Relaxed surfaces of V6O11 (P-1)

Miller indices refer to the conventional cell with roughly a = 5.5 Å, b = 7.0 Å, c = 9.6 Å, alpha = 90.0°, beta = 79.5°, gamma = 70.9°. A slab's termination, or an adsorbate's site, needn't be the most stable one. Unless it was free, the lattice is the bulk crystal's, which may come from another functional.

A (103) slab (66 O and 36 V atoms, net moment 48 μB), relaxed in r2SCAN+U:
102
Lattice="6.9589 0 0 2.04 16.8892 0 0 0 23.1497" pbc="T T F"
O 6.459 0.4 7.163
O 2.122 10.463 7.4
O 7.369 3.51 7.542
O 3.192 12.983 7.657
O 4.312 15.682 7.766
O 4.189 4.327 7.94
O 2.884 1.655 7.97
V 2.336 3.572 8.127
O 1.982 5.605 8.052
O 5.523 7.026 8.168
O 3.258 8.093 8.268
V 5.852 3.439 8.353
V 3.729 6.23 8.529
O 6.711 9.72 8.476
V 2.646 11.596 8.487
V 7.18 6.106 8.643
O 4.472 10.718 8.558
O 5.66 13.326 8.603
V 6.304 0.159 8.716
V 1.576 9.043 8.712
V 3.949 14.346 8.707
V 4.98 8.874 8.799
V 2.878 0.246 8.881
O 7.91 12.301 8.91
O 6.611 16.147 9.014
V 6.141 11.519 9.055
V 7.294 14.185 9.146
O 2.063 15.128 9.181
O 5.564 1.942 9.286
O 6.436 4.723 9.587
O 1.072 0.627 9.676
O 7.83 7.516 9.71
O 2.314 3.399 9.974
O 2.233 10.192 9.991
O 3.723 6.079 10.233
O 3.411 12.828 10.224
O 4.495 15.451 10.334
O 4.948 8.749 10.504
O 3.507 0.978 10.738
O 6.017 11.449 10.782
O 6.894 14.238 10.953
V 2.702 15.983 10.988
V 1.722 1.918 11.102
O 7.906 16.885 11.127
V 6.168 16.008 11.245
V 5.268 1.859 11.289
O 4.741 3.724 11.35
O 6.99 2.663 11.373
V 3.009 4.556 11.365
O 1.291 5.417 11.492
V 6.495 4.555 11.595
V 7.816 7.304 11.557
O 6.061 6.441 11.656
V 4.343 7.3 11.785
O 2.611 8.132 11.799
O 7.319 9.195 11.776
V 2.084 9.996 11.86
V 3.224 12.737 11.904
V 5.629 9.938 12.047
O 1.486 11.86 12.023
V 6.69 12.762 12.16
O 2.497 14.507 12.195
O 1.335 0.407 12.367
O 3.846 10.878 12.411
O 2.403 3.108 12.646
O 4.897 13.294 12.816
O 3.628 5.777 12.917
O 5.981 15.918 12.926
O 5.12 1.664 13.156
O 5.037 8.457 13.177
O 6.481 4.342 13.44
O 6.28 11.228 13.472
O 0.917 7.135 13.564
O 1.788 9.913 13.864
O 7.329 13.617 13.968
V 2.098 14.56 14.003
V 1.211 0.337 14.093
O 2.781 12.597 14.136
O 8.441 16.443 14.238
V 2.372 2.982 14.35
V 4.474 11.61 14.269
V 5.777 2.814 14.437
V 8.006 11.697 14.433
V 5.443 14.399 14.442
V 7.131 5.753 14.511
O 3.732 15.419 14.546
O 2.881 1.138 14.59
V 3.623 5.626 14.621
V 4.707 0.259 14.662
O 0.642 2.135 14.674
V 1.499 8.419 14.798
O 4.094 3.763 14.881
O 1.83 4.829 14.982
V 5.015 8.285 15.022
O 5.368 6.253 15.099
O 3.163 7.529 15.211
O 4.468 10.201 15.179
O 5.08 13.063 15.384
O 6.2 15.761 15.492
O 6.94 8.344 15.61
O 5.23 1.393 15.747
O 7.849 11.456 15.986

A (103) slab with OH added as an adsorbate (1 H, 67 O and 36 V atoms, net moment 47 μB), relaxed in r2SCAN+U with the first 32 atoms held:
104
Lattice="6.9589 0 0 2.04 16.8892 0 0 0 23.1497" pbc="T T F"
O 6.459 0.355 5.883
O 2.118 10.45 6.169
O 7.377 3.534 6.306
O 3.187 12.974 6.416
O 4.306 15.686 6.504
O 2.882 1.666 6.726
O 4.193 4.348 6.712
O 1.987 5.623 6.832
V 2.338 3.595 6.897
O 5.528 7.042 6.952
V 5.861 3.464 7.121
O 3.26 8.103 7.053
V 2.646 11.584 7.247
V 3.732 6.241 7.31
O 6.712 9.723 7.254
O 4.471 10.718 7.327
V 6.291 0.155 7.44
V 7.186 6.121 7.43
O 5.657 13.323 7.353
V 3.949 14.352 7.443
V 1.576 9.042 7.503
V 2.873 0.259 7.63
V 4.983 8.876 7.582
O 7.907 12.297 7.67
V 6.142 11.518 7.822
O 6.601 16.142 7.751
V 7.293 14.181 7.881
O 2.066 15.123 7.931
O 5.579 1.938 8.006
O 1.057 0.631 8.42
O 6.446 4.738 8.366
O 7.834 7.529 8.506
O 2.316 3.408 8.737
O 2.24 10.206 8.78
O 3.732 6.089 9.015
O 3.405 12.815 8.977
O 4.479 15.417 9.078
O 4.949 8.769 9.285
O 3.462 0.939 9.486
O 6.015 11.455 9.552
O 6.897 14.217 9.693
V 2.703 16.023 9.698
V 1.712 1.93 9.861
O 7.909 16.818 9.866
V 5.261 1.828 9.989
V 6.162 15.99 9.978
O 4.748 3.731 10.121
V 3.038 4.545 10.133
O 6.999 2.692 10.185
O 1.322 5.434 10.298
V 6.503 4.543 10.368
V 7.824 7.281 10.431
O 6.069 6.473 10.453
V 4.355 7.296 10.538
O 2.617 8.148 10.603
O 7.318 9.205 10.58
V 2.08 9.981 10.621
V 3.227 12.706 10.64
V 5.642 9.946 10.818
O 1.489 11.87 10.839
V 6.682 12.769 10.909
O 2.465 14.518 10.967
O 1.318 0.391 11.134
O 3.825 10.917 11.188
O 2.434 3.091 11.408
O 4.872 13.283 11.569
O 3.659 5.765 11.666
O 5.962 15.858 11.662
O 5.013 8.499 11.911
O 5.128 1.562 11.955
O 6.495 4.348 12.223
O 6.267 11.255 12.256
O 0.923 7.165 12.454
O 1.764 9.944 12.737
O 7.342 13.654 12.716
V 2.126 14.557 12.673
V 1.214 0.321 12.853
V 4.472 11.651 13.033
O 2.742 12.709 12.987
O 8.479 16.323 13.039
V 2.399 2.985 13.112
V 5.788 2.767 13.159
V 7.964 11.763 13.23
V 5.462 14.428 13.183
V 7.177 5.723 13.271
O 3.74 15.385 13.274
V 4.671 0.292 13.419
O 2.891 1.113 13.36
O 0.667 2.116 13.424
V 3.674 5.629 13.367
O 4.133 3.749 13.631
O 1.878 4.815 13.737
V 5.018 8.318 13.745
V 1.573 8.552 13.745
O 5.415 6.283 13.834
O 3.256 7.502 13.878
O 4.397 10.208 13.877
O 5.114 13.077 14.127
O 6.637 8.572 14.235
O 6.186 15.751 14.232
O 5.264 1.351 14.526
O 7.736 11.587 14.781
O 1.916 8.913 15.476
H 1.235 9.491 15.847

A (103) slab with OH added as an adsorbate (1 H, 67 O and 36 V atoms, net moment 47 μB), relaxed in r2SCAN+U with the first 32 atoms held:
104
Lattice="6.9589 0 0 2.04 16.8892 0 0 0 23.1497" pbc="T T F"
O 6.459 0.355 5.883
O 2.118 10.45 6.169
O 7.377 3.534 6.306
O 3.187 12.974 6.416
O 4.306 15.686 6.504
O 2.882 1.666 6.726
O 4.193 4.348 6.712
O 1.987 5.623 6.832
V 2.338 3.595 6.897
O 5.528 7.042 6.952
V 5.861 3.464 7.121
O 3.26 8.103 7.053
V 2.646 11.584 7.247
V 3.732 6.241 7.31
O 6.712 9.723 7.254
O 4.471 10.718 7.327
V 6.291 0.155 7.44
V 7.186 6.121 7.43
O 5.657 13.323 7.353
V 3.949 14.352 7.443
V 1.576 9.042 7.503
V 2.873 0.259 7.63
V 4.983 8.876 7.582
O 7.907 12.297 7.67
V 6.142 11.518 7.822
O 6.601 16.142 7.751
V 7.293 14.181 7.881
O 2.066 15.123 7.931
O 5.579 1.938 8.006
O 1.057 0.631 8.42
O 6.446 4.738 8.366
O 7.834 7.529 8.506
O 2.327 3.395 8.743
O 2.222 10.201 8.763
O 3.756 6.055 9.012
O 3.406 12.834 8.984
O 4.477 15.431 9.083
O 4.925 8.762 9.29
O 3.45 0.945 9.491
O 6.013 11.463 9.55
O 6.888 14.231 9.697
V 2.705 16.017 9.7
V 1.718 1.935 9.856
O 7.903 16.846 9.867
V 5.265 1.847 10.007
V 6.159 15.995 9.986
O 4.769 3.697 10.141
V 3.037 4.552 10.149
O 7.05 2.633 10.159
V 6.539 4.556 10.285
O 1.346 5.417 10.334
V 0.91 7.342 10.411
O 6.109 6.489 10.478
V 4.39 7.271 10.55
O 2.632 8.031 10.609
O 7.256 9.137 10.595
V 3.211 12.701 10.643
V 2.05 9.959 10.67
V 5.607 9.965 10.811
O 1.473 11.894 10.857
V 6.682 12.767 10.904
O 2.456 14.523 10.97
O 1.324 0.388 11.136
O 3.813 10.915 11.2
O 2.439 3.071 11.406
O 4.864 13.287 11.583
O 3.709 5.742 11.69
O 5.967 15.879 11.669
O 4.994 8.495 11.942
O 5.135 1.569 11.968
O 6.504 4.324 12.242
O 6.253 11.256 12.26
O 0.922 7.119 12.533
O 7.331 13.653 12.722
V 2.117 14.545 12.677
O 1.739 9.911 12.779
V 1.212 0.307 12.852
V 4.463 11.648 13.034
O 2.733 12.71 13.006
O 8.475 16.316 13.044
V 2.395 2.964 13.115
V 5.777 2.74 13.209
V 7.156 5.67 13.19
V 7.955 11.752 13.23
V 5.453 14.406 13.187
O 3.736 15.377 13.273
V 4.668 0.265 13.423
O 2.885 1.106 13.365
O 0.666 2.104 13.437
V 3.69 5.62 13.388
O 4.112 3.732 13.66
O 1.846 4.817 13.708
V 5.017 8.345 13.748
O 5.484 6.229 13.83
V 1.556 8.524 13.797
O 3.287 7.469 13.915
O 4.392 10.201 13.889
O 5.104 13.07 14.142
O 6.178 15.734 14.238
O 6.629 8.582 14.276
O 5.252 1.322 14.543
O 7.723 11.587 14.781
O 1.912 8.864 15.525
H 1.209 9.397 15.921

A (103) slab with OH added as an adsorbate (1 H, 67 O and 36 V atoms, net moment 47 μB), relaxed in r2SCAN+U with the first 32 atoms held:
104
Lattice="6.9589 0 0 2.04 16.8892 0 0 0 23.1497" pbc="T T F"
O 6.459 0.355 5.883
O 2.118 10.45 6.169
O 7.377 3.534 6.306
O 3.187 12.974 6.416
O 4.306 15.686 6.504
O 2.882 1.666 6.726
O 4.193 4.348 6.712
O 1.987 5.623 6.832
V 2.338 3.595 6.897
O 5.528 7.042 6.952
V 5.861 3.464 7.121
O 3.26 8.103 7.053
V 2.646 11.584 7.247
V 3.732 6.241 7.31
O 6.712 9.723 7.254
O 4.471 10.718 7.327
V 6.291 0.155 7.44
V 7.186 6.121 7.43
O 5.657 13.323 7.353
V 3.949 14.352 7.443
V 1.576 9.042 7.503
V 2.873 0.259 7.63
V 4.983 8.876 7.582
O 7.907 12.297 7.67
V 6.142 11.518 7.822
O 6.601 16.142 7.751
V 7.293 14.181 7.881
O 2.066 15.123 7.931
O 5.579 1.938 8.006
O 1.057 0.631 8.42
O 6.446 4.738 8.366
O 7.834 7.529 8.506
O 2.297 3.408 8.729
O 2.224 10.198 8.755
O 3.723 6.072 9.017
O 3.407 12.818 8.976
O 4.483 15.427 9.08
O 4.916 8.769 9.294
O 3.484 0.951 9.502
O 6.023 11.44 9.55
O 6.901 14.219 9.695
V 2.706 16.022 9.703
V 1.704 1.919 9.87
O 7.922 16.846 9.876
V 5.261 1.847 9.995
V 6.169 16.001 9.982
O 4.712 3.691 10.131
V 3.029 4.537 10.14
O 6.999 2.643 10.207
V 6.487 4.554 10.306
O 1.357 5.456 10.331
V 7.821 7.252 10.45
O 6.046 6.525 10.467
V 4.335 7.277 10.54
O 2.579 8.126 10.616
O 7.255 9.169 10.586
V 3.229 12.701 10.638
V 2.071 9.968 10.661
V 5.638 9.925 10.816
O 1.491 11.864 10.846
V 6.685 12.763 10.901
O 2.463 14.514 10.971
O 1.328 0.372 11.148
O 3.856 10.922 11.178
O 2.416 3.087 11.424
O 4.874 13.277 11.572
O 3.679 5.758 11.695
O 5.962 15.849 11.656
O 4.979 8.517 11.924
O 5.112 1.565 12.003
O 6.264 11.231 12.245
O 6.491 4.34 12.279
O 0.897 7.11 12.535
O 7.339 13.637 12.714
V 2.123 14.547 12.677
O 1.753 9.915 12.757
V 1.213 0.305 12.864
V 4.469 11.648 13.025
O 2.743 12.696 12.988
O 8.475 16.31 13.05
V 2.383 2.966 13.127
V 5.768 2.737 13.215
V 7.146 5.664 13.242
V 7.964 11.748 13.226
V 5.46 14.413 13.186
O 3.738 15.369 13.28
V 4.672 0.285 13.438
O 2.884 1.106 13.377
O 0.661 2.1 13.444
V 3.678 5.622 13.391
O 4.104 3.747 13.666
O 1.836 4.827 13.741
V 5.004 8.348 13.748
V 1.556 8.528 13.78
O 5.461 6.257 13.851
O 3.273 7.492 13.904
O 4.381 10.208 13.886
O 5.112 13.062 14.128
O 6.617 8.606 14.245
O 6.179 15.729 14.233
O 5.256 1.328 14.569
O 7.734 11.576 14.776
O 1.884 8.854 15.515
H 1.184 9.4 15.901

A (103) slab with O added as an adsorbate (67 O and 36 V atoms, net moment 48 μB), relaxed in r2SCAN+U with the first 32 atoms held:
103
Lattice="6.9589 0 0 2.04 16.8892 0 0 0 23.1497" pbc="T T F"
O 6.459 0.355 5.883
O 2.118 10.45 6.169
O 7.377 3.534 6.306
O 3.187 12.974 6.416
O 4.306 15.686 6.504
O 2.882 1.666 6.726
O 4.193 4.348 6.712
O 1.987 5.623 6.832
V 2.338 3.595 6.897
O 5.528 7.042 6.952
V 5.861 3.464 7.121
O 3.26 8.103 7.053
V 2.646 11.584 7.247
V 3.732 6.241 7.31
O 6.712 9.723 7.254
O 4.471 10.718 7.327
V 6.291 0.155 7.44
V 7.186 6.121 7.43
O 5.657 13.323 7.353
V 3.949 14.352 7.443
V 1.576 9.042 7.503
V 2.873 0.259 7.63
V 4.983 8.876 7.582
O 7.907 12.297 7.67
V 6.142 11.518 7.822
O 6.601 16.142 7.751
V 7.293 14.181 7.881
O 2.066 15.123 7.931
O 5.579 1.938 8.006
O 1.057 0.631 8.42
O 6.446 4.738 8.366
O 7.834 7.529 8.506
O 2.325 3.41 8.734
O 2.239 10.197 8.785
O 3.715 6.093 9.016
O 3.403 12.807 8.98
O 4.479 15.415 9.077
O 4.932 8.764 9.288
O 3.468 0.942 9.487
O 6.003 11.451 9.552
O 6.898 14.211 9.694
V 2.702 16.019 9.7
V 1.711 1.925 9.859
O 7.911 16.818 9.863
V 5.266 1.833 9.988
V 6.163 15.99 9.976
V 3.033 4.547 10.133
O 7.001 2.708 10.192
O 4.753 3.75 10.151
O 1.305 5.433 10.288
O 6.057 6.463 10.416
V 7.8 7.279 10.358
V 6.503 4.549 10.457
V 4.339 7.292 10.544
O 2.596 8.142 10.634
O 7.299 9.217 10.557
V 2.06 9.988 10.627
V 3.226 12.699 10.643
V 5.623 9.939 10.824
O 1.482 11.864 10.829
V 6.674 12.763 10.911
O 2.463 14.51 10.968
O 1.316 0.384 11.133
O 3.813 10.903 11.201
O 2.426 3.092 11.408
O 4.869 13.277 11.569
O 3.642 5.772 11.689
O 5.96 15.853 11.655
O 5.019 8.474 11.933
O 5.132 1.556 11.95
O 6.52 4.399 12.271
O 6.257 11.243 12.257
O 7.785 7.197 12.355
O 1.721 9.929 12.749
O 7.337 13.641 12.718
V 2.12 14.542 12.675
V 1.215 0.307 12.851
O 2.733 12.692 12.985
O 8.478 16.313 13.038
V 5.805 2.779 13.136
V 2.387 2.972 13.109
V 4.464 11.645 13.05
V 7.951 11.733 13.24
V 5.464 14.426 13.187
O 3.737 15.374 13.275
V 4.68 0.296 13.416
O 2.889 1.108 13.356
O 0.668 2.108 13.414
V 3.672 5.57 13.385
V 7.19 5.831 13.46
O 4.132 3.727 13.621
V 1.616 8.365 13.561
O 1.888 4.812 13.767
V 4.978 8.274 13.763
O 5.367 6.261 13.904
O 4.426 10.221 13.921
O 3.197 7.49 13.951
O 5.108 13.075 14.131
O 6.187 15.751 14.227
O 5.275 1.361 14.516
O 6.779 8.546 14.526
O 7.764 11.567 14.794
O 7.593 7.374 14.879

A (103) slab with O added as an adsorbate (67 O and 36 V atoms, net moment 46 μB), relaxed in r2SCAN+U with the first 32 atoms held:
103
Lattice="6.9589 0 0 2.04 16.8892 0 0 0 23.1497" pbc="T T F"
O 6.459 0.355 5.883
O 2.118 10.45 6.169
O 7.377 3.534 6.306
O 3.187 12.974 6.416
O 4.306 15.686 6.504
O 2.882 1.666 6.726
O 4.193 4.348 6.712
O 1.987 5.623 6.832
V 2.338 3.595 6.897
O 5.528 7.042 6.952
V 5.861 3.464 7.121
O 3.26 8.103 7.053
V 2.646 11.584 7.247
V 3.732 6.241 7.31
O 6.712 9.723 7.254
O 4.471 10.718 7.327
V 6.291 0.155 7.44
V 7.186 6.121 7.43
O 5.657 13.323 7.353
V 3.949 14.352 7.443
V 1.576 9.042 7.503
V 2.873 0.259 7.63
V 4.983 8.876 7.582
O 7.907 12.297 7.67
V 6.142 11.518 7.822
O 6.601 16.142 7.751
V 7.293 14.181 7.881
O 2.066 15.123 7.931
O 5.579 1.938 8.006
O 1.057 0.631 8.42
O 6.446 4.738 8.366
O 7.834 7.529 8.506
O 2.313 3.406 8.735
O 2.234 10.197 8.784
O 3.727 6.086 9.014
O 3.402 12.809 8.977
O 4.479 15.417 9.076
O 4.947 8.768 9.286
O 3.464 0.942 9.486
O 6.014 11.454 9.552
O 6.897 14.215 9.692
V 2.702 16.023 9.696
V 1.71 1.926 9.858
O 7.91 16.819 9.866
V 5.261 1.828 9.988
V 6.161 15.99 9.978
O 4.745 3.735 10.118
V 3.033 4.54 10.126
O 6.997 2.694 10.183
O 1.318 5.429 10.292
V 6.503 4.542 10.376
V 7.823 7.28 10.441
O 6.065 6.47 10.45
V 4.35 7.291 10.528
O 2.615 8.144 10.608
O 7.313 9.201 10.593
V 2.074 9.977 10.638
V 3.228 12.705 10.641
V 5.641 9.948 10.815
O 1.487 11.866 10.841
V 6.684 12.769 10.905
O 2.465 14.518 10.962
O 1.317 0.391 11.131
O 3.825 10.913 11.196
O 2.43 3.087 11.405
O 4.875 13.281 11.562
O 3.653 5.757 11.658
O 5.959 15.863 11.662
O 5.006 8.493 11.905
O 5.124 1.565 11.955
O 6.484 4.35 12.227
O 6.267 11.256 12.254
O 0.927 7.144 12.448
O 7.338 13.666 12.696
V 2.124 14.559 12.667
V 1.212 0.318 12.85
O 1.764 9.96 12.778
V 4.477 11.647 13.033
O 2.753 12.717 12.976
O 8.478 16.325 13.036
V 2.393 2.976 13.106
V 5.787 2.765 13.16
V 7.974 11.777 13.227
V 5.46 14.427 13.176
V 7.173 5.733 13.276
O 3.74 15.385 13.269
V 4.668 0.287 13.416
O 2.886 1.111 13.359
O 0.663 2.115 13.42
V 3.66 5.608 13.354
O 4.122 3.746 13.626
O 1.868 4.805 13.737
V 5.029 8.303 13.725
O 5.386 6.273 13.835
O 3.219 7.498 13.849
V 1.628 8.579 13.844
O 4.417 10.189 13.872
O 5.113 13.072 14.118
O 6.644 8.505 14.189
O 6.184 15.749 14.231
O 5.26 1.351 14.523
O 7.735 11.683 14.774
O 1.846 9.068 15.32

A (103) slab with O added as an adsorbate (67 O and 36 V atoms, net moment 46 μB), relaxed in r2SCAN+U with the first 32 atoms held:
103
Lattice="6.9589 0 0 2.04 16.8892 0 0 0 23.1497" pbc="T T F"
O 6.459 0.355 5.883
O 2.118 10.45 6.169
O 7.377 3.534 6.306
O 3.187 12.974 6.416
O 4.306 15.686 6.504
O 2.882 1.666 6.726
O 4.193 4.348 6.712
O 1.987 5.623 6.832
V 2.338 3.595 6.897
O 5.528 7.042 6.952
V 5.861 3.464 7.121
O 3.26 8.103 7.053
V 2.646 11.584 7.247
V 3.732 6.241 7.31
O 6.712 9.723 7.254
O 4.471 10.718 7.327
V 6.291 0.155 7.44
V 7.186 6.121 7.43
O 5.657 13.323 7.353
V 3.949 14.352 7.443
V 1.576 9.042 7.503
V 2.873 0.259 7.63
V 4.983 8.876 7.582
O 7.907 12.297 7.67
V 6.142 11.518 7.822
O 6.601 16.142 7.751
V 7.293 14.181 7.881
O 2.066 15.123 7.931
O 5.579 1.938 8.006
O 1.057 0.631 8.42
O 6.446 4.738 8.366
O 7.834 7.529 8.506
O 2.335 3.387 8.735
O 2.226 10.177 8.792
O 3.745 6.087 9.011
O 3.409 12.804 8.991
O 4.478 15.418 9.075
O 4.96 8.762 9.287
O 3.454 0.939 9.484
O 6.017 11.439 9.552
O 6.903 14.22 9.693
V 2.706 16.019 9.698
V 1.714 1.936 9.856
O 7.907 16.835 9.864
V 5.267 1.84 10.01
V 6.162 15.993 9.975
O 4.762 3.717 10.126
V 3.038 4.554 10.126
O 7.016 2.684 10.201
O 1.318 5.403 10.178
V 6.526 4.554 10.365
O 6.073 6.466 10.435
V 0.88 7.282 10.352
V 4.372 7.298 10.552
O 2.632 8.146 10.592
O 7.322 9.193 10.602
V 2.083 9.96 10.696
V 3.244 12.689 10.658
V 5.649 9.933 10.835
O 1.499 11.85 10.842
V 6.694 12.761 10.906
O 2.478 14.512 10.961
O 1.32 0.395 11.127
O 3.84 10.894 11.226
O 2.419 3.108 11.4
O 4.892 13.283 11.565
O 3.631 5.767 11.66
O 5.96 15.884 11.653
O 5.046 8.457 11.945
O 5.13 1.59 11.95
O 6.287 11.251 12.241
O 6.538 4.439 12.275
O 0.994 6.993 12.258
O 7.346 13.669 12.694
V 2.132 14.554 12.667
V 1.208 0.321 12.845
O 1.766 9.913 12.811
O 2.76 12.706 12.981
O 8.477 16.329 13.031
V 2.352 2.997 13.102
V 4.509 11.626 13.063
V 5.793 2.829 13.159
V 7.976 11.763 13.234
V 5.474 14.431 13.178
V 7.14 5.926 13.284
O 3.743 15.392 13.264
V 4.67 0.319 13.407
O 2.875 1.138 13.35
O 0.647 2.12 13.416
V 3.593 5.611 13.359
O 4.07 3.762 13.626
O 1.811 4.864 13.731
O 5.373 6.193 13.822
V 5.094 8.235 13.784
O 4.565 10.2 13.931
O 3.228 7.483 13.965
V 1.717 8.628 14.059
O 5.125 13.094 14.13
O 6.186 15.774 14.215
O 6.992 7.997 14.311
O 5.253 1.386 14.509
O 7.679 11.698 14.773
O 2.036 9.343 15.415

A (103) slab with O2H added as an adsorbate (1 H, 68 O and 36 V atoms, net moment 47 μB), relaxed in r2SCAN+U with the first 32 atoms held:
105
Lattice="6.9589 0 0 2.04 16.8892 0 0 0 23.1497" pbc="T T F"
O 6.459 0.355 5.883
O 2.118 10.45 6.169
O 7.377 3.534 6.306
O 3.187 12.974 6.416
O 4.306 15.686 6.504
O 2.882 1.666 6.726
O 4.193 4.348 6.712
O 1.987 5.623 6.832
V 2.338 3.595 6.897
O 5.528 7.042 6.952
V 5.861 3.464 7.121
O 3.26 8.103 7.053
V 2.646 11.584 7.247
V 3.732 6.241 7.31
O 6.712 9.723 7.254
O 4.471 10.718 7.327
V 6.291 0.155 7.44
V 7.186 6.121 7.43
O 5.657 13.323 7.353
V 3.949 14.352 7.443
V 1.576 9.042 7.503
V 2.873 0.259 7.63
V 4.983 8.876 7.582
O 7.907 12.297 7.67
V 6.142 11.518 7.822
O 6.601 16.142 7.751
V 7.293 14.181 7.881
O 2.066 15.123 7.931
O 5.579 1.938 8.006
O 1.057 0.631 8.42
O 6.446 4.738 8.366
O 7.834 7.529 8.506
O 2.316 3.406 8.735
O 2.243 10.207 8.782
O 3.738 6.091 9.014
O 3.399 12.807 8.984
O 4.477 15.413 9.076
O 4.959 8.767 9.285
O 3.463 0.939 9.485
O 6.007 11.449 9.552
O 6.897 14.213 9.691
V 2.701 16.021 9.698
V 1.711 1.928 9.858
O 7.908 16.815 9.866
V 5.262 1.827 9.991
V 6.16 15.989 9.978
O 4.75 3.736 10.123
V 3.041 4.544 10.129
O 6.996 2.692 10.186
O 1.319 5.431 10.281
V 6.507 4.542 10.385
V 0.879 7.281 10.417
O 6.079 6.472 10.467
V 4.361 7.297 10.543
O 2.629 8.162 10.592
O 7.329 9.216 10.591
V 2.086 9.988 10.599
V 3.222 12.703 10.649
V 5.641 9.941 10.831
O 1.482 11.861 10.844
V 6.67 12.768 10.907
O 2.461 14.515 10.967
O 1.314 0.389 11.131
O 3.809 10.903 11.204
O 2.426 3.092 11.402
O 4.866 13.284 11.566
O 3.646 5.764 11.654
O 5.953 15.862 11.659
O 5.016 8.485 11.929
O 5.12 1.566 11.953
O 6.498 4.362 12.228
O 6.259 11.257 12.256
O 0.975 7.189 12.417
O 7.329 13.66 12.707
V 2.117 14.555 12.672
V 1.203 0.318 12.849
O 1.736 9.917 12.802
O 2.729 12.704 12.987
O 8.468 16.322 13.036
V 2.373 2.981 13.105
V 4.466 11.646 13.052
V 5.777 2.781 13.157
V 7.935 11.775 13.236
V 5.453 14.432 13.183
V 7.149 5.786 13.281
O 3.729 15.385 13.274
V 4.662 0.299 13.415
O 2.877 1.112 13.357
O 0.651 2.111 13.42
V 3.628 5.605 13.355
O 4.103 3.737 13.629
O 1.846 4.812 13.729
V 4.96 8.267 13.761
V 1.513 8.55 13.797
O 5.366 6.248 13.853
O 3.168 7.451 13.889
O 4.44 10.219 13.913
O 5.103 13.087 14.132
O 6.176 15.757 14.23
O 6.829 8.38 14.324
O 5.254 1.358 14.523
O 7.706 11.67 14.787
O 2.094 9.195 15.404
O 1.774 8.242 16.404
H 2.492 8.405 17.033

A (103) slab with O2H added as an adsorbate (1 H, 68 O and 36 V atoms, net moment 47 μB), relaxed in r2SCAN+U with the first 32 atoms held:
105
Lattice="6.9589 0 0 2.04 16.8892 0 0 0 23.1497" pbc="T T F"
O 6.459 0.355 5.883
O 2.118 10.45 6.169
O 7.377 3.534 6.306
O 3.187 12.974 6.416
O 4.306 15.686 6.504
O 2.882 1.666 6.726
O 4.193 4.348 6.712
O 1.987 5.623 6.832
V 2.338 3.595 6.897
O 5.528 7.042 6.952
V 5.861 3.464 7.121
O 3.26 8.103 7.053
V 2.646 11.584 7.247
V 3.732 6.241 7.31
O 6.712 9.723 7.254
O 4.471 10.718 7.327
V 6.291 0.155 7.44
V 7.186 6.121 7.43
O 5.657 13.323 7.353
V 3.949 14.352 7.443
V 1.576 9.042 7.503
V 2.873 0.259 7.63
V 4.983 8.876 7.582
O 7.907 12.297 7.67
V 6.142 11.518 7.822
O 6.601 16.142 7.751
V 7.293 14.181 7.881
O 2.066 15.123 7.931
O 5.579 1.938 8.006
O 1.057 0.631 8.42
O 6.446 4.738 8.366
O 7.834 7.529 8.506
O 2.308 3.404 8.732
O 2.242 10.203 8.779
O 3.731 6.099 9.01
O 3.406 12.811 8.975
O 4.479 15.415 9.077
O 4.95 8.768 9.289
O 3.46 0.938 9.483
O 6.014 11.443 9.55
O 6.899 14.216 9.691
V 2.703 16.023 9.695
V 1.707 1.93 9.858
O 7.908 16.818 9.864
V 5.26 1.83 9.991
V 6.162 15.991 9.972
O 4.749 3.726 10.108
V 3.036 4.544 10.117
O 6.995 2.698 10.198
O 1.316 5.434 10.286
V 6.498 4.548 10.384
O 6.066 6.475 10.445
V 7.823 7.286 10.4
V 4.36 7.312 10.573
O 2.613 8.146 10.599
O 7.32 9.218 10.577
V 2.083 9.982 10.612
V 3.231 12.704 10.637
O 1.496 11.863 10.835
V 5.638 9.924 10.853
V 6.687 12.763 10.901
O 2.467 14.515 10.96
O 1.315 0.391 11.129
O 3.827 10.912 11.194
O 2.429 3.091 11.397
O 3.679 5.729 11.625
O 4.879 13.287 11.559
O 5.961 15.864 11.657
O 5.12 1.567 11.951
O 5.015 8.49 11.973
O 6.471 4.394 12.241
O 6.28 11.262 12.243
O 0.886 7.202 12.395
O 7.343 13.656 12.705
V 2.123 14.558 12.667
V 1.206 0.321 12.846
O 1.757 9.916 12.762
V 4.488 11.691 13.025
O 2.744 12.711 12.979
O 8.474 16.326 13.035
V 2.374 2.978 13.098
V 5.778 2.787 13.153
V 7.96 11.761 13.23
V 5.467 14.452 13.169
V 3.61 5.59 13.325
V 7.123 5.81 13.303
O 3.737 15.391 13.268
V 4.67 0.308 13.416
O 2.879 1.115 13.357
O 0.652 2.118 13.413
O 4.102 3.732 13.628
O 1.841 4.825 13.704
O 3.086 7.406 13.667
V 1.569 8.512 13.755
O 5.337 6.308 13.907
V 4.927 8.259 13.864
O 4.486 10.281 13.903
O 5.12 13.107 14.122
O 6.187 15.767 14.227
O 6.944 8.422 14.379
O 5.263 1.37 14.521
O 7.748 11.613 14.783
O 2.313 8.916 15.428
O 3.719 8.682 15.692
H 3.979 9.594 15.916
